Relaxed point defects in Be4WN4 (P3m1)

Each is one defect in a periodic cell, named by the atoms that it adds and removes. Nearby atoms may have rearranged, and its site needn't be the most stable one. Unless it was free, the lattice is the bulk crystal's, which may come from another functional.

One N vacancy (Be108N107W27, charge +3), loosely relaxed in r2SCAN:
242
Lattice="8.5352 0 0 4.2676 7.3917 0 0 0 29.6543" pbc="T T T"
N 2.828 0.019 0.033
N 5.678 0.012 0.024
N 8.53 0.021 0.033
N 9.945 2.472 0.034
N 8.526 4.946 0.025
N 11.367 4.944 0.024
N 4.264 2.483 0.058
N 7.094 2.482 0.058
N 5.679 4.935 0.056
W 1.414 0.833 1.27
W 4.26 0.834 1.285
W 7.1 0.833 1.283
W 2.839 3.3 1.286
W 5.683 3.297 1.302
W 8.52 3.301 1.285
W 4.26 5.76 1.283
W 7.102 5.758 1.285
W 9.948 5.762 1.274
N 2.823 0.025 2.679
N 5.672 0.021 2.684
N 8.521 0.025 2.68
N 4.246 2.486 2.691
N 7.097 2.484 2.692
N 9.939 2.483 2.679
N 5.671 4.954 2.69
N 8.519 4.952 2.683
N 11.36 4.953 2.682
Be 2.843 1.641 3.473
Be 5.691 1.639 3.478
Be 8.538 1.641 3.474
Be 4.266 4.106 3.477
Be 7.116 4.106 3.477
Be 9.958 4.107 3.471
Be 5.691 6.573 3.474
Be 8.539 6.568 3.472
Be 11.379 6.569 3.473
N 2.845 1.639 5.083
N 5.69 1.64 5.086
N 8.537 1.641 5.084
N 4.269 4.104 5.084
N 7.115 4.104 5.084
N 9.958 4.103 5.081
N 5.692 6.568 5.084
N 8.536 6.568 5.082
N 11.382 6.567 5.083
W 1.427 2.46 6.325
W 4.268 2.459 6.324
W 7.115 2.461 6.324
W 2.846 4.923 6.323
W 5.694 4.924 6.324
W 8.538 4.926 6.324
W 4.271 7.389 6.324
W 7.115 7.389 6.325
W 9.96 7.388 6.323
N 2.841 1.649 7.733
N 5.686 1.649 7.732
N 8.532 1.65 7.733
N 4.264 4.113 7.732
N 7.109 4.113 7.733
N 9.954 4.114 7.733
N 5.686 6.577 7.732
N 8.531 6.577 7.733
N 11.376 6.577 7.731
Be 1.435 0.808 8.486
Be 4.28 0.808 8.487
Be 7.124 0.808 8.486
Be 2.857 3.272 8.486
Be 5.702 3.272 8.486
Be 8.548 3.272 8.487
Be 4.279 5.735 8.485
Be 7.125 5.736 8.486
Be 9.97 5.736 8.486
N 1.436 0.804 10.109
N 4.281 0.805 10.109
N 7.126 0.804 10.108
N 2.858 3.27 10.109
N 5.702 3.268 10.108
N 8.549 3.269 10.11
N 4.281 5.732 10.108
N 7.126 5.733 10.109
N 9.971 5.733 10.109
W 1.435 2.448 11.342
W 4.277 2.449 11.341
W 7.122 2.449 11.342
W 2.856 4.914 11.342
W 5.7 4.913 11.341
W 8.545 4.915 11.343
W 4.278 7.376 11.343
W 7.124 7.377 11.343
W 9.968 7.378 11.343
N 1.439 0.798 12.77
N 4.284 0.798 12.768
N 7.129 0.798 12.768
N 2.862 3.262 12.768
N 5.706 3.262 12.766
N 8.551 3.262 12.768
N 4.284 5.725 12.768
N 7.128 5.725 12.768
N 9.974 5.726 12.767
Be 2.851 1.635 13.511
Be 5.695 1.638 13.513
Be 8.539 1.635 13.511
Be 4.275 4.097 13.514
Be 7.114 4.097 13.513
Be 9.963 4.1 13.512
Be 5.695 6.561 13.512
Be 8.541 6.562 13.512
Be 11.384 6.561 13.512
Be 1.427 0.815 15.216
Be 4.272 0.815 15.224
Be 7.117 0.815 15.223
N 2.852 1.632 15.155
N 5.698 1.631 15.155
N 8.543 1.632 15.155
Be 2.849 3.279 15.224
Be 5.694 3.279 15.248
Be 8.54 3.279 15.223
N 4.274 4.096 15.156
N 7.121 4.096 15.155
N 9.965 4.095 15.153
Be 4.272 5.743 15.225
Be 7.117 5.743 15.225
Be 9.962 5.743 15.234
N 5.698 6.56 15.155
N 8.542 6.56 15.153
N 11.388 6.56 15.153
Be 2.849 1.636 16.828
Be 5.695 1.629 16.827
Be 8.54 1.636 16.828
Be 4.267 4.103 16.827
Be 7.123 4.103 16.827
Be 9.962 4.1 16.823
Be 5.695 6.564 16.828
Be 8.54 6.564 16.823
Be 11.385 6.564 16.823
N 5.691 3.284 17.539
N 9.959 5.748 17.54
N 1.424 0.82 17.563
N 4.268 0.818 17.553
N 7.114 0.818 17.554
N 2.845 3.284 17.553
N 8.538 3.285 17.554
N 4.267 5.749 17.553
N 7.115 5.749 17.552
Be 4.272 2.469 18.332
Be 7.106 2.469 18.332
Be 9.957 2.471 18.332
Be 5.689 4.923 18.332
Be 8.544 4.936 18.337
Be 11.369 4.936 18.337
Be 7.117 7.39 18.333
Be 9.956 7.381 18.338
Be 12.797 7.39 18.332
N 2.839 0.007 19.991
N 5.686 0.009 19.99
N 8.532 0.007 19.991
Be 1.421 0.822 19.967
Be 4.266 0.824 19.998
Be 7.112 0.824 19.996
N 4.262 2.47 19.984
N 7.109 2.47 19.985
N 9.953 2.469 19.991
Be 2.844 3.285 19.996
Be 5.689 3.286 20.039
Be 8.533 3.285 19.994
N 5.686 4.935 19.983
N 8.528 4.932 19.99
N 11.378 4.932 19.989
Be 4.268 5.75 19.998
Be 7.11 5.75 19.999
Be 9.956 5.75 20.077
Be 4.258 2.468 21.645
Be 7.113 2.468 21.646
Be 2.858 4.923 21.65
Be 5.685 4.939 21.644
Be 2.836 0.008 21.655
Be 5.686 0.027 21.652
Be 8.535 0.008 21.655
Be 9.953 2.466 21.655
Be 8.513 4.923 21.651
N 4.261 0.832 22.416
N 7.112 0.832 22.419
N 2.845 3.284 22.417
N 5.686 3.29 22.378
N 8.528 3.284 22.419
N 4.271 5.753 22.415
N 7.102 5.753 22.415
N 9.954 5.753 22.363
N 1.419 0.826 22.453
Be 9.957 4.122 23.141
Be 8.542 6.566 23.142
Be 11.369 6.563 23.141
Be 2.849 1.648 23.164
Be 8.53 1.647 23.163
Be 5.687 1.678 23.17
Be 4.293 4.094 23.17
Be 7.081 4.095 23.17
Be 5.688 6.564 23.165
Be 1.418 0.828 24.784
Be 4.276 0.809 24.771
Be 7.093 0.809 24.761
N 5.688 1.644 24.831
Be 2.83 3.314 24.771
Be 8.54 3.315 24.761
N 4.265 4.109 24.833
N 7.111 4.109 24.832
N 9.956 4.117 24.789
Be 4.239 5.753 24.779
Be 7.131 5.754 24.779
Be 9.952 5.756 24.817
N 8.54 6.569 24.791
N 11.371 6.569 24.79
N 2.847 1.647 24.854
N 8.53 1.646 24.853
Be 5.685 3.292 24.933
N 5.688 6.567 24.855
Be 3.142 1.822 26.43
Be 8.227 1.824 26.426
Be 9.954 4.132 26.438
Be 5.686 6.229 26.434
Be 8.55 6.565 26.441
Be 11.358 6.565 26.439
Be 5.687 1.633 26.515
Be 4.253 4.116 26.516
Be 7.12 4.117 26.515
N 4.239 0.821 27.242
N 7.127 0.823 27.246
N 2.817 3.277 27.242
N 5.681 3.297 27.226
N 8.546 3.279 27.246
N 4.264 5.787 27.238
N 7.103 5.785 27.239
N 9.952 5.757 27.204
Be 4.29 2.491 28.124
Be 7.079 2.489 28.124
Be 5.682 4.9 28.123
Be 8.543 4.947 28.06
Be 11.351 4.95 28.061
Be 9.95 7.387 28.06
Be 9.948 2.879 28.178
Be 7.454 7.202 28.18
Be 12.444 7.204 28.179

One N vacancy (Be108N107W27, charge -1), loosely relaxed in r2SCAN:
242
Lattice="8.5352 0 0 4.2676 7.3917 0 0 0 29.6543" pbc="T T T"
N 2.841 0.007 0.002
N 5.69 0.008 0.004
N 8.532 0.007 0.006
N 4.265 2.475 0.006
N 7.11 2.471 0.009
N 9.954 2.472 0.006
N 5.684 4.933 0.006
N 8.533 4.932 0.004
N 11.38 4.933 0.007
W 1.42 0.827 1.247
W 4.267 0.826 1.246
W 7.112 5.752 1.246
W 9.956 5.754 1.247
W 7.113 0.827 1.252
W 2.842 3.289 1.253
W 5.69 3.289 1.255
W 8.534 3.289 1.253
W 4.266 5.755 1.253
N 2.84 0.013 2.648
N 5.681 0.015 2.656
N 8.529 0.038 2.676
N 4.26 2.478 2.655
N 7.125 2.467 2.684
N 9.932 2.466 2.677
N 5.683 4.943 2.656
N 8.527 4.943 2.658
N 11.369 4.945 2.661
Be 2.866 1.618 3.423
Be 5.695 1.639 3.439
Be 4.272 4.104 3.434
Be 7.116 4.101 3.44
Be 9.961 4.104 3.437
Be 5.721 6.565 3.422
Be 8.55 6.561 3.441
Be 11.379 6.568 3.433
Be 8.56 1.628 3.472
N 2.858 1.618 5.026
N 5.689 1.655 5.046
N 4.256 4.115 5.047
N 7.106 4.092 5.05
N 5.714 6.576 5.027
N 11.394 6.602 5.045
N 9.941 4.075 5.051
N 8.554 6.558 5.054
W 0.048 0.037 6.231
W 1.426 2.392 6.239
W 5.71 0.024 6.294
W 4.264 2.46 6.294
W 7.091 2.468 6.34
W 2.85 4.925 6.283
W 5.685 4.933 6.292
W 8.524 4.894 6.29
W 7.132 7.379 6.29
N 2.829 1.649 7.708
N 5.657 1.65 7.742
N 8.543 1.641 7.709
N 4.244 4.125 7.7
N 7.097 4.141 7.736
N 9.95 4.13 7.728
N 5.677 6.589 7.703
N 8.539 6.571 7.704
N 11.364 6.574 7.728
Be 1.416 0.817 8.444
Be 7.137 0.794 8.442
Be 2.815 3.281 8.437
Be 5.694 3.281 8.447
Be 8.568 3.273 8.44
Be 9.969 5.739 8.446
Be 4.255 5.772 8.434
Be 4.282 0.812 8.455
Be 7.125 5.734 8.453
N 1.43 0.81 10.087
N 4.272 0.809 10.09
N 7.121 0.812 10.085
N 2.852 3.273 10.083
N 5.695 3.276 10.086
N 8.542 3.274 10.083
N 4.275 5.74 10.082
N 7.118 5.742 10.088
N 9.964 5.741 10.088
W 1.429 2.457 11.321
W 4.274 2.457 11.324
W 7.117 2.458 11.322
W 2.85 4.92 11.322
W 5.694 4.919 11.324
W 8.54 4.923 11.324
W 4.274 7.383 11.323
W 7.118 7.383 11.325
W 9.964 7.385 11.325
N 1.435 0.804 12.755
N 4.282 0.807 12.758
N 7.126 0.805 12.753
N 2.859 3.27 12.754
N 5.703 3.269 12.756
N 8.546 3.27 12.754
N 4.279 5.73 12.753
N 7.123 5.731 12.758
N 9.972 5.733 12.755
Be 2.845 1.641 13.506
Be 5.689 1.641 13.508
Be 8.535 1.643 13.506
Be 4.266 4.105 13.508
Be 7.113 4.105 13.509
Be 9.958 4.104 13.506
Be 5.69 6.569 13.508
Be 8.534 6.569 13.507
Be 11.38 6.568 13.507
N 2.849 1.638 15.149
N 8.539 1.638 15.149
N 9.962 4.101 15.149
N 5.694 6.565 15.15
N 8.539 6.565 15.149
N 11.384 6.565 15.149
N 5.695 1.638 15.15
N 4.272 4.101 15.15
N 7.117 4.101 15.151
Be 1.423 0.821 15.259
Be 4.269 0.821 15.26
Be 7.114 0.821 15.262
Be 2.846 3.285 15.263
Be 5.691 3.285 15.263
Be 8.536 3.285 15.262
Be 4.268 5.749 15.264
Be 7.113 5.749 15.262
Be 9.959 5.749 15.26
Be 2.848 1.639 16.834
Be 5.693 1.64 16.835
Be 8.538 1.64 16.834
Be 4.27 4.103 16.835
Be 7.115 4.104 16.835
Be 9.96 4.104 16.834
Be 5.693 6.568 16.835
Be 8.538 6.568 16.834
Be 11.382 6.568 16.834
N 1.421 0.825 17.525
N 4.266 0.825 17.525
N 7.111 0.825 17.524
N 2.843 3.289 17.524
N 5.688 3.289 17.525
N 8.534 3.289 17.524
N 4.266 5.753 17.524
N 7.111 5.753 17.525
N 9.956 5.753 17.524
Be 2.843 0.004 18.361
Be 5.688 0.004 18.361
Be 8.533 0.004 18.361
Be 4.266 2.467 18.361
Be 7.111 2.467 18.361
Be 9.956 2.467 18.361
Be 5.688 4.932 18.361
Be 8.533 4.932 18.361
Be 11.378 4.931 18.361
N 2.841 0.008 19.994
N 5.686 0.008 19.994
N 8.531 0.008 19.994
N 4.263 2.471 19.994
N 7.108 2.471 19.994
N 9.953 2.471 19.994
N 5.686 4.935 19.994
N 8.531 4.935 19.994
N 11.376 4.935 19.994
Be 1.422 0.824 20.125
Be 4.267 0.824 20.126
Be 7.112 0.824 20.126
Be 2.844 3.288 20.126
Be 5.689 3.288 20.125
Be 8.534 3.288 20.126
Be 4.267 5.752 20.126
Be 7.112 5.752 20.126
Be 9.957 5.752 20.126
Be 2.841 0.008 21.682
Be 5.686 0.008 21.682
Be 8.531 0.007 21.682
Be 4.264 2.471 21.682
Be 7.109 2.472 21.682
Be 9.954 2.471 21.682
Be 5.686 4.935 21.682
Be 8.531 4.936 21.682
Be 11.376 4.935 21.682
N 1.423 0.822 22.361
N 4.268 0.822 22.361
N 7.113 0.822 22.361
N 2.845 3.286 22.361
N 5.69 3.286 22.361
N 8.535 3.286 22.361
N 4.268 5.75 22.361
N 7.113 5.75 22.361
N 9.958 5.75 22.361
Be 2.844 1.646 23.209
Be 5.689 1.646 23.209
Be 8.534 1.646 23.209
Be 4.267 4.11 23.209
Be 7.112 4.111 23.209
Be 9.957 4.111 23.209
Be 5.689 6.574 23.209
Be 8.534 6.575 23.209
Be 11.379 6.574 23.209
N 2.845 1.645 24.837
N 5.691 1.645 24.837
N 8.535 1.645 24.837
N 4.268 4.109 24.837
N 7.113 4.109 24.837
N 9.958 4.109 24.837
N 5.69 6.573 24.837
N 8.536 6.573 24.837
N 11.381 6.573 24.837
Be 1.419 0.829 24.988
Be 4.265 0.829 24.99
Be 7.11 0.829 24.987
Be 2.842 3.292 24.986
Be 5.687 3.293 24.986
Be 8.532 3.293 24.987
Be 4.265 5.756 24.987
Be 7.109 5.756 24.989
Be 9.955 5.756 24.988
Be 2.844 1.647 26.525
Be 5.69 1.647 26.526
Be 8.534 1.646 26.526
Be 4.267 4.11 26.525
Be 7.112 4.109 26.526
Be 9.958 4.11 26.525
Be 5.689 6.574 26.525
Be 8.535 6.574 26.525
Be 11.38 6.574 26.525
N 1.418 0.831 27.197
N 4.263 0.831 27.196
N 7.108 0.831 27.198
N 2.841 3.295 27.198
N 5.686 3.295 27.198
N 8.531 3.295 27.198
N 4.263 5.759 27.198
N 7.108 5.759 27.196
N 9.954 5.759 27.197
Be 2.842 0.007 28.032
Be 5.688 0.008 28.033
Be 8.531 0.007 28.034
Be 4.265 2.472 28.034
Be 7.11 2.471 28.036
Be 9.954 2.472 28.035
Be 5.686 4.934 28.034
Be 8.532 4.934 28.033
Be 11.378 4.934 28.035

One W vacancy (Be108N108W26, charge -4), loosely relaxed in r2SCAN:
242
Lattice="8.5352 0 0 4.2676 7.3917 0 0 0 29.6543" pbc="T T T"
N 2.835 0.011 0.034
N 5.68 0.011 0.034
N 8.526 0.012 0.035
N 4.257 2.475 0.034
N 7.103 2.475 0.035
N 9.947 2.475 0.034
N 5.68 4.941 0.034
N 8.525 4.94 0.034
N 11.37 4.94 0.034
W 1.416 0.829 1.279
W 4.259 0.829 1.278
W 7.104 0.828 1.279
W 2.836 3.294 1.278
W 5.681 3.296 1.278
W 8.526 3.296 1.279
W 4.259 5.758 1.279
W 7.105 5.758 1.278
W 9.948 5.758 1.279
N 2.83 0.021 2.688
N 5.675 0.021 2.689
N 8.52 0.022 2.689
N 4.252 2.486 2.686
N 7.098 2.486 2.687
N 9.942 2.486 2.687
N 5.675 4.95 2.688
N 8.52 4.95 2.69
N 11.364 4.95 2.688
Be 2.846 1.642 3.468
Be 5.694 1.642 3.468
Be 8.538 1.642 3.472
Be 4.269 4.107 3.468
Be 7.114 4.105 3.471
Be 9.96 4.105 3.472
Be 5.692 6.57 3.472
Be 8.538 6.57 3.472
Be 11.383 6.57 3.473
N 2.842 1.641 5.079
N 5.694 1.641 5.08
N 8.535 1.641 5.086
N 4.267 4.11 5.079
N 7.112 4.104 5.084
N 9.958 4.105 5.085
N 5.69 6.571 5.086
N 8.535 6.571 5.085
N 11.381 6.572 5.087
W 1.426 2.456 6.334
W 4.269 2.458 6.325
W 7.114 2.456 6.334
W 2.847 4.923 6.333
W 5.69 4.922 6.332
W 8.535 4.922 6.33
W 4.269 7.389 6.334
W 7.112 7.391 6.335
W 9.961 7.39 6.336
N 2.848 1.647 7.723
N 5.679 1.649 7.723
N 8.532 1.643 7.734
N 4.265 4.104 7.718
N 7.109 4.109 7.726
N 9.955 4.11 7.727
N 5.684 6.576 7.733
N 8.533 6.573 7.726
N 11.38 6.576 7.733
Be 4.287 0.803 8.54
Be 2.868 3.259 8.54
Be 5.705 3.258 8.538
Be 8.552 3.262 8.54
Be 7.119 5.733 8.536
Be 9.981 5.732 8.538
Be 1.414 0.791 8.592
Be 7.175 0.778 8.601
Be 4.283 5.741 8.584
N 4.281 0.814 10.126
N 2.856 3.263 10.126
N 5.697 3.26 10.123
N 8.543 3.253 10.12
N 7.104 5.743 10.112
N 9.986 5.746 10.117
N 1.495 0.849 10.162
N 7.068 0.84 10.165
N 4.273 5.646 10.157
W 2.807 0.026 11.336
W 5.739 0.023 11.342
W 1.42 2.43 11.35
W 7.125 2.418 11.349
W 2.876 4.93 11.346
W 5.653 4.938 11.342
W 4.273 2.46 11.365
W 8.536 4.936 11.359
N 4.281 0.814 12.799
N 2.853 3.268 12.787
N 5.699 3.263 12.799
N 8.547 3.291 12.792
N 7.127 5.731 12.798
N 9.96 5.727 12.794
N 1.506 0.855 12.877
N 7.047 0.853 12.895
N 4.274 5.648 12.865
Be 8.544 1.507 13.357
Be 5.6 6.614 13.369
Be 11.491 6.615 13.364
Be 2.86 1.636 13.504
Be 5.69 1.636 13.506
Be 4.275 4.088 13.504
Be 7.093 4.089 13.459
Be 9.984 4.089 13.457
Be 8.538 6.594 13.458
Be 7.108 0.821 14.938
Be 1.437 0.822 14.953
Be 8.54 3.259 15.018
Be 4.272 5.729 14.969
Be 7.102 5.751 15.023
Be 9.979 5.752 15.022
N 8.544 1.624 15.102
N 7.121 4.095 15.129
N 9.966 4.095 15.127
N 5.691 6.562 15.105
N 8.543 6.559 15.128
N 11.395 6.561 15.104
Be 4.274 0.819 15.172
N 2.863 1.637 15.175
N 5.689 1.636 15.178
Be 2.852 3.276 15.181
Be 5.693 3.274 15.171
N 4.276 4.082 15.174
Be 2.823 1.617 16.812
Be 5.724 1.618 16.813
Be 8.538 1.611 16.753
Be 4.274 4.13 16.813
Be 7.141 4.113 16.786
Be 9.937 4.114 16.785
Be 8.54 6.536 16.786
Be 5.677 6.576 16.757
Be 11.403 6.578 16.756
N 1.421 0.814 17.593
N 4.27 0.807 17.577
N 7.12 0.814 17.595
N 2.84 3.285 17.573
N 5.7 3.286 17.577
N 8.538 3.285 17.57
N 7.118 5.743 17.57
N 9.957 5.743 17.57
N 4.271 5.75 17.592
Be 8.535 0.001 18.321
Be 4.266 2.465 18.309
Be 7.129 2.475 18.318
Be 9.939 2.473 18.317
Be 5.705 4.941 18.318
Be 8.533 4.93 18.333
Be 11.364 4.94 18.317
Be 7.11 7.372 18.319
Be 9.957 7.373 18.319
N 2.842 0.004 19.992
N 5.686 0.004 19.992
N 8.532 0.005 19.994
Be 1.422 0.821 19.958
Be 4.267 0.82 19.973
Be 7.113 0.821 19.954
N 4.264 2.469 19.983
N 7.11 2.47 19.991
N 9.953 2.47 19.991
Be 2.844 3.286 19.976
Be 5.691 3.286 19.972
Be 8.535 3.285 20.015
N 5.687 4.933 19.992
N 8.531 4.933 20
N 11.375 4.933 19.991
Be 4.267 5.749 19.961
Be 7.112 5.749 20.019
Be 9.957 5.749 20.016
Be 2.838 0.014 21.662
Be 5.69 0.014 21.662
Be 8.531 0.006 21.659
Be 1.423 2.463 21.662
Be 4.264 2.469 21.658
Be 7.103 2.462 21.662
Be 2.849 4.932 21.662
Be 5.678 4.931 21.662
Be 8.532 4.933 21.671
N 1.422 0.824 22.417
N 4.266 0.826 22.412
N 7.11 0.824 22.418
N 2.845 3.287 22.411
N 5.687 3.286 22.412
N 8.533 3.286 22.407
N 4.266 5.75 22.417
N 7.11 5.752 22.406
N 9.957 5.752 22.406
Be 2.847 1.646 23.199
Be 5.687 1.646 23.199
Be 8.534 1.644 23.196
Be 4.266 4.104 23.199
Be 7.109 4.105 23.195
Be 9.96 4.106 23.195
Be 5.689 6.572 23.195
Be 8.535 6.575 23.194
Be 11.379 6.571 23.195
Be 1.418 0.828 24.92
Be 4.263 0.828 24.931
Be 7.108 0.828 24.919
N 2.844 1.644 24.854
N 5.689 1.644 24.854
N 8.534 1.644 24.852
Be 2.841 3.291 24.932
Be 5.686 3.291 24.931
Be 8.531 3.292 24.929
N 4.266 4.107 24.854
N 7.112 4.108 24.851
N 9.957 4.108 24.851
Be 4.263 5.755 24.92
Be 7.108 5.755 24.928
Be 9.953 5.755 24.929
N 5.689 6.571 24.852
N 8.534 6.572 24.851
N 11.379 6.571 24.852
Be 2.84 1.645 26.534
Be 5.689 1.645 26.534
Be 8.532 1.644 26.532
Be 4.265 4.112 26.534
Be 7.11 4.11 26.533
Be 9.954 4.11 26.534
Be 5.686 6.575 26.532
Be 8.532 6.574 26.533
Be 11.379 6.575 26.532
N 1.416 0.83 27.243
N 4.261 0.83 27.24
N 7.106 0.83 27.243
N 2.838 3.295 27.241
N 5.684 3.295 27.241
N 8.528 3.294 27.24
N 4.261 5.759 27.243
N 7.106 5.758 27.24
N 9.951 5.758 27.24
Be 2.837 0.009 28.049
Be 5.683 0.009 28.049
Be 8.528 0.009 28.05
Be 4.26 2.473 28.048
Be 7.106 2.473 28.049
Be 9.95 2.472 28.049
Be 5.683 4.938 28.049
Be 8.528 4.937 28.048
Be 11.373 4.938 28.049

One interstitial N atom (Be108N109W27, charge +3), loosely relaxed in r2SCAN:
244
Lattice="8.5352 0 0 4.2676 7.3917 0 0 0 29.6543" pbc="T T T"
N 5.67 0.002 0.045
N 8.531 0.009 0.045
N 7.104 2.479 0.033
N 5.668 4.921 0.038
N 8.532 4.922 0.043
N 11.372 4.924 0.062
N 7.102 7.3 0.06
W 1.419 0.783 1.295
W 4.25 0.78 1.296
W 7.1 0.838 1.27
W 5.683 3.305 1.255
W 8.528 3.297 1.257
W 7.104 5.718 1.283
W 4.257 5.756 1.285
W 9.953 5.755 1.284
W 2.843 3.368 1.396
N 5.676 0.015 2.683
N 8.521 0.016 2.679
N 4.267 2.471 2.694
N 7.097 2.484 2.656
N 9.93 2.473 2.691
N 5.677 4.91 2.68
N 8.519 4.909 2.681
N 11.364 4.961 2.714
N 7.099 7.381 2.697
Be 2.852 1.62 3.497
Be 5.679 1.629 3.49
Be 8.551 1.628 3.49
Be 4.312 4.086 3.51
Be 7.12 4.074 3.497
Be 9.924 4.09 3.51
Be 5.701 6.55 3.498
Be 8.539 6.551 3.497
Be 11.386 6.568 3.499
N 2.849 1.627 5.093
N 5.695 1.627 5.09
N 8.539 1.626 5.09
N 4.273 4.09 5.1
N 7.115 4.089 5.094
N 9.961 4.092 5.1
N 5.693 6.551 5.092
N 8.54 6.551 5.093
N 11.385 6.555 5.095
W 1.427 2.447 6.337
W 4.273 2.446 6.337
W 7.118 2.446 6.333
W 2.852 4.912 6.338
W 5.694 4.911 6.339
W 8.54 4.91 6.337
W 4.274 7.374 6.336
W 7.118 7.375 6.335
W 9.961 7.376 6.334
N 2.844 1.635 7.73
N 5.689 1.635 7.73
N 8.534 1.635 7.73
N 4.267 4.098 7.733
N 7.111 4.098 7.732
N 9.957 4.099 7.733
N 5.69 6.563 7.731
N 8.533 6.563 7.73
N 11.379 6.564 7.731
Be 1.44 0.792 8.514
Be 4.284 0.792 8.513
Be 7.129 0.792 8.514
Be 2.862 3.257 8.515
Be 5.707 3.256 8.515
Be 8.552 3.256 8.515
Be 4.284 5.72 8.515
Be 7.13 5.721 8.515
Be 9.975 5.721 8.514
N 1.438 0.795 10.117
N 4.282 0.795 10.117
N 7.127 0.794 10.118
N 2.86 3.259 10.118
N 5.705 3.259 10.119
N 8.55 3.26 10.119
N 4.282 5.724 10.118
N 7.128 5.724 10.118
N 9.973 5.724 10.118
W 1.436 2.44 11.352
W 4.28 2.439 11.352
W 7.126 2.439 11.353
W 2.858 4.905 11.353
W 5.703 4.906 11.352
W 8.549 4.907 11.353
W 4.281 7.369 11.353
W 7.127 7.37 11.353
W 9.968 7.37 11.353
N 1.44 0.791 12.765
N 4.285 0.791 12.765
N 7.13 0.79 12.765
N 2.863 3.255 12.764
N 5.707 3.255 12.764
N 8.553 3.255 12.764
N 4.285 5.719 12.765
N 7.13 5.719 12.764
N 9.976 5.719 12.765
Be 2.848 1.633 13.539
Be 5.693 1.633 13.538
Be 8.539 1.633 13.538
Be 4.271 4.096 13.538
Be 7.116 4.097 13.538
Be 9.961 4.096 13.538
Be 5.694 6.561 13.538
Be 8.538 6.561 13.538
Be 11.383 6.56 13.538
N 2.851 1.632 15.164
N 5.696 1.632 15.163
N 8.541 1.632 15.163
N 4.274 4.096 15.163
N 7.119 4.096 15.162
N 9.964 4.096 15.163
N 5.696 6.56 15.163
N 8.541 6.56 15.163
N 11.386 6.56 15.163
Be 1.425 0.815 15.287
Be 4.271 0.815 15.287
Be 7.115 0.815 15.28
Be 2.848 3.279 15.285
Be 5.693 3.279 15.285
Be 8.538 3.279 15.284
Be 4.27 5.743 15.282
Be 7.115 5.743 15.285
Be 9.96 5.743 15.283
Be 2.848 1.637 16.837
Be 5.695 1.637 16.837
Be 8.537 1.637 16.837
Be 4.272 4.101 16.837
Be 7.116 4.101 16.836
Be 9.96 4.101 16.837
Be 5.693 6.564 16.837
Be 8.539 6.564 16.837
Be 11.384 6.566 16.838
N 1.421 0.822 17.529
N 4.267 0.822 17.529
N 7.112 0.823 17.534
N 2.844 3.287 17.53
N 5.69 3.286 17.529
N 8.534 3.286 17.53
N 7.112 5.75 17.529
N 4.267 5.75 17.532
N 9.957 5.75 17.532
Be 2.843 0.003 18.342
Be 5.686 0.004 18.342
Be 8.535 0.004 18.342
Be 4.267 2.467 18.34
Be 7.11 2.47 18.343
Be 9.953 2.467 18.341
Be 5.69 4.931 18.343
Be 8.531 4.931 18.343
Be 11.378 4.932 18.34
N 2.839 0.011 19.98
N 5.685 0.01 19.983
N 8.529 0.01 19.983
Be 7.11 0.826 20.041
N 4.261 2.475 19.978
N 7.107 2.474 19.983
N 9.952 2.475 19.979
Be 2.843 3.291 20.041
N 5.684 4.939 19.982
N 8.53 4.939 19.982
N 11.374 4.938 19.981
Be 4.265 5.755 20.044
Be 9.955 5.755 20.046
Be 1.42 0.827 20.056
Be 4.265 0.827 20.057
Be 5.687 3.291 20.057
Be 8.533 3.291 20.057
Be 7.11 5.755 20.058
Be 2.839 0.015 21.645
Be 4.256 2.478 21.643
Be 9.958 2.478 21.643
Be 11.374 4.933 21.647
Be 5.683 0.012 21.651
Be 8.53 0.012 21.652
Be 7.107 2.477 21.65
Be 5.683 4.939 21.651
Be 8.53 4.939 21.651
N 1.42 0.832 22.369
N 4.262 0.832 22.367
N 7.109 0.83 22.39
N 2.841 3.295 22.375
N 5.684 3.296 22.371
N 8.533 3.296 22.371
N 4.264 5.757 22.384
N 7.109 5.759 22.373
N 9.954 5.757 22.383
Be 5.673 1.665 23.144
Be 8.545 1.665 23.144
Be 11.376 6.565 23.143
Be 2.843 1.654 23.153
Be 4.264 4.108 23.157
Be 7.109 4.118 23.166
Be 9.954 4.108 23.158
Be 5.699 6.581 23.156
Be 8.521 6.582 23.157
Be 7.106 0.83 24.718
Be 1.41 0.836 24.833
Be 4.267 0.836 24.84
N 2.842 1.652 24.799
N 5.694 1.65 24.792
N 8.525 1.65 24.792
N 4.268 4.124 24.814
N 7.11 4.118 24.819
N 9.951 4.124 24.815
Be 4.263 5.773 24.791
Be 9.95 5.773 24.795
N 5.688 6.582 24.81
N 8.531 6.581 24.81
N 11.377 6.58 24.8
Be 2.839 3.304 24.864
Be 5.687 3.297 24.863
Be 8.525 3.297 24.862
Be 7.106 5.765 24.855
Be 2.835 1.606 26.434
Be 5.752 1.593 26.436
Be 8.463 1.589 26.436
Be 7.106 4.128 26.489
Be 4.295 4.205 26.467
Be 9.92 4.202 26.469
Be 5.676 6.593 26.48
Be 8.538 6.592 26.481
Be 11.376 6.6 26.468
N 2.837 3.331 27.139
N 1.388 0.845 27.191
N 4.286 0.844 27.189
N 7.105 0.831 27.25
N 5.693 3.303 27.217
N 8.516 3.306 27.223
N 7.105 5.779 27.245
N 4.261 5.774 27.254
N 9.951 5.773 27.254
Be 4.359 2.467 27.777
Be 9.841 2.466 27.787
Be 2.835 0.029 28.023
Be 5.688 0.008 28.014
Be 8.518 0.007 28.016
Be 7.104 2.48 27.999
Be 5.69 4.976 28.02
Be 8.515 4.973 28.021
Be 11.371 5.004 28.012
N 2.843 2.101 28.949
N 1.65 2.426 29.608
N 4.022 2.42 29.617
